Relaxed crystal structures

PrRhO3 (Pnma), relaxed in r2SCAN:
{"group": "Pnma", "cell": {"a": 5.816, "b": 7.84, "c": 5.416}, "sites": [["Pr", "4c", 0.0721, 0.25, 0.4781], ["Rh", "4a", 0, 0, 0], ["O", "4c", 0.4705, 0.25, 0.6033], ["O", "8d", 0.1982, 0.5509, 0.6893]]}

InRhO3 (P21/c), relaxed in r2SCAN:
{"group": "P2_1/c", "cell": {"a": 7.612, "b": 7.6, "c": 10.637, "beta": 134.28}, "sites": [["In", "4e", 0.047, 0.2342, 0.2774], ["In", "4e", 0.4497, 0.7451, 0.7293], ["Rh", "2a", 0, 0, 0], ["Rh", "2b", 0.5, 0, 0], ["Rh", "2c", 0, 0, 0.5], ["Rh", "2d", 0.5, 0, 0.5], ["O", "4e", 0.0714, 0.7476, 0.9715], ["O", "4e", 0.1472, 0.54, 0.7493], ["O", "4e", 0.2225, 0.5957, 0.2517], ["O", "4e", 0.2845, 0.0965, 0.5367], ["O", "4e", 0.3444, 0.0288, 0.1006], ["O", "4e", 0.4241, 0.2492, 0.8982]]}
